Relaxed surfaces of ZnGa2S4 (I-4)

Miller indices refer to the conventional cell with roughly a = 5.3 Å, c = 10.4 Å. A slab's termination, or an adsorbate's site, needn't be the most stable one. Unless it was free, the lattice is the bulk crystal's, which may come from another functional.

A (102) slab (12 Ga, 24 S and 6 Zn atoms), relaxed in r2SCAN+rVV10 with the first 14 atoms held:
42
Lattice="5.2464 0 0 0 14.6775 0 0 0 23.284" pbc="T T F"
S 1.24 14.52 10.638
Zn 2.623 1.713 10.708
S 1.334 3.651 10.711
S 1.384 7.149 10.67
Ga 2.623 9.052 10.708
Ga 2.623 12.721 10.708
S 1.289 10.887 10.811
Ga 0 3.507 12.542
S 3.863 5.306 12.473
Zn 0 7.176 12.542
S 3.957 9.115 12.545
S 4.007 12.612 12.504
Ga 0 14.515 12.542
S 3.912 1.673 12.645
S 1.75 14.644 6.22
S 1.14 7.294 6.831
S 1.147 11.051 6.789
S 1.275 3.549 6.955
Ga 2.433 1.675 7.335
Ga 2.288 12.768 7.313
Zn 2.348 5.603 7.469
S 4.063 1.626 8.846
Ga 0.085 7.347 8.76
S 3.851 9.081 8.784
Zn 0.064 10.883 8.767
Ga 5.223 3.615 8.881
S 3.922 12.895 8.861
S 3.956 5.443 9.021
S 1.359 3.373 14.343
S 1.342 10.778 14.269
Ga 2.667 8.828 14.419
Zn 2.615 12.678 14.373
S 1.377 14.624 14.378
Ga 2.691 5.288 14.497
S 1.252 7.101 14.508
Ga 4.937 10.736 15.706
Zn 4.955 3.451 15.967
Ga 5.065 14.621 15.982
S 3.888 8.959 16.313
S 3.952 12.669 16.347
S 3.762 5.253 16.397
S 4.344 1.579 17.092

A (102) slab (18 Ga, 36 S and 9 Zn atoms), relaxed in r2SCAN+rVV10 with the first 21 atoms held:
63
Lattice="5.2464 0 0 0 14.6775 0 0 0 28.7867" pbc="T T F"
Ga 0 3.507 12.542
S 3.863 5.306 12.473
Zn 0 7.176 12.542
S 3.957 9.115 12.545
S 4.007 12.612 12.504
Ga 0 14.515 12.542
S 3.912 1.673 12.645
S 1.384 3.398 14.339
S 1.24 10.769 14.307
Ga 2.623 5.301 14.376
Ga 2.623 8.97 14.376
Zn 2.623 12.64 14.376
S 1.334 14.578 14.379
S 1.289 7.136 14.48
S 3.863 1.555 16.141
Zn 0 3.426 16.21
S 3.957 5.364 16.213
S 4.007 8.861 16.173
Ga 0 10.764 16.21
Ga 0 14.434 16.21
S 3.912 12.6 16.314
S 1.731 14.621 6.207
S 1.152 11.021 6.732
S 1.136 7.253 6.799
S 1.259 3.516 6.946
Ga 2.412 1.638 7.34
Ga 2.282 12.739 7.283
Zn 2.333 5.563 7.463
Ga 0.064 7.328 8.713
S 3.835 9.062 8.728
Zn 0.051 10.87 8.7
S 4.045 1.597 8.845
S 3.917 12.87 8.828
Ga 5.197 3.58 8.86
S 3.944 5.42 9.017
S 1.339 7.172 10.639
S 1.252 14.502 10.625
Zn 2.624 1.679 10.743
S 1.328 3.602 10.679
Ga 2.641 9.04 10.662
S 1.266 10.871 10.742
Ga 2.633 12.666 10.692
Ga 2.619 1.599 18.021
S 1.2 7.028 18.036
S 1.377 14.363 18.043
Ga 2.638 5.284 18.083
Zn 2.637 8.851 18.079
S 1.316 10.797 18.079
S 1.285 3.41 18.164
S 3.954 12.51 19.778
S 3.981 1.688 19.889
S 3.973 5.11 19.896
Zn 5.214 14.425 19.893
Ga 0.021 10.559 19.955
Ga 0.055 7.017 20.078
S 3.859 8.827 20.054
Ga 2.296 12.479 21.212
Ga 2.423 1.681 21.486
Zn 2.314 5.175 21.517
S 1.257 10.698 21.835
S 1.313 14.404 21.862
S 1.146 6.992 21.962
S 1.703 3.299 22.626
